Relaxed crystal structures

AgHg2AlSe4 (I-42m), relaxed in HSE06:
{"group": "I-42m", "cell": {"a": 6.096, "c": 11.648}, "sites": [["Ag", "2a", 0, 0, 0], ["Hg", "4d", 0, 0.5, 0.25], ["Al", "2b", 0, 0, 0.5], ["Se", "8i", 0.2313, 0.2313, 0.3847]]}

CuHg2BSe4 (I-4), relaxed in HSE06:
{"group": "I-4", "cell": {"a": 5.735, "c": 10.941}, "sites": [["Cu", "2a", 0, 0, 0], ["Hg", "2b", 0, 0, 0.5], ["Hg", "2c", 0, 0.5, 0.25], ["B", "2d", 0, 0.5, 0.75], ["Se", "8g", 0.1872, 0.2789, 0.864]]}

AgHg2AlSe4 (I-4), relaxed in HSE06:
{"group": "I-4", "cell": {"a": 5.984, "c": 12.079}, "sites": [["Ag", "2a", 0, 0, 0], ["Hg", "2b", 0, 0, 0.5], ["Hg", "2c", 0, 0.5, 0.25], ["Al", "2d", 0, 0.5, 0.75], ["Se", "8g", 0.2286, 0.2687, 0.8675]]}
